Relaxed surfaces of HfZnGa2 (P4/mmm)

Miller indices refer to the conventional cell with roughly a = 4.0 Å, c = 4.0 Å. A slab's termination, or an adsorbate's site, needn't be the most stable one. Unless it was free, the lattice is the bulk crystal's, which may come from another functional.

A (211) slab (28 Ga, 14 Hf and 14 Zn atoms), relaxed in PBEsol:
56
Lattice="5.63 0 0 0.2114 13.8322 0 0 0 26.4466" pbc="T T F"
Zn 1.631 13.713 7.645
Ga 4.615 13.757 7.633
Ga 3.07 11.403 8.067
Ga 2.954 4.438 8.299
Hf 0.137 4.606 8.489
Hf 0.245 11.492 8.477
Ga 1.475 2.256 8.935
Zn 4.33 2.257 8.892
Ga 1.64 9.141 8.882
Zn 4.325 9.164 8.911
Ga 0.113 7.028 9.675
Hf 2.927 6.837 9.894
Hf 3.093 13.812 10.007
Ga 0.275 13.791 10.067
Zn 1.552 4.555 10.793
Ga 4.359 4.58 10.782
Zn 1.713 11.441 10.753
Ga 4.421 11.46 10.76
Ga 2.927 2.289 11.526
Ga 3.007 9.134 11.514
Hf 0.107 2.253 11.619
Hf 0.199 9.18 11.558
Ga 1.559 6.846 12.35
Zn 4.41 6.85 12.333
Ga 1.732 13.802 12.461
Zn 4.509 13.793 12.454
Ga 0.159 4.538 13.223
Hf 2.974 4.538 13.223
Ga 0.264 11.454 13.223
Hf 3.079 11.454 13.223
Zn 1.649 9.114 13.992
Ga 4.426 9.105 13.985
Zn 1.537 2.225 14.113
Ga 4.388 2.229 14.097
Hf 0.21 6.822 14.828
Ga 3.021 6.786 14.92
Hf 0.33 13.727 14.889
Ga 3.151 13.774 14.933
Ga 1.588 4.496 15.664
Zn 4.395 4.52 15.654
Ga 1.738 11.447 15.686
Zn 4.446 11.466 15.693
Ga 0.254 9.117 16.38
Hf 3.066 9.095 16.439
Hf 3.02 2.239 16.552
Ga 0.204 2.048 16.772
Ga 4.472 6.819 17.512
Zn 1.833 13.744 17.535
Zn 1.617 6.818 17.555
Ga 4.518 13.767 17.565
Hf 0.18 4.469 17.958
Hf 0.284 11.415 17.97
Ga 2.993 4.637 18.148
Ga 3.089 11.505 18.38
Ga 1.544 9.151 18.814
Zn 4.528 9.194 18.802
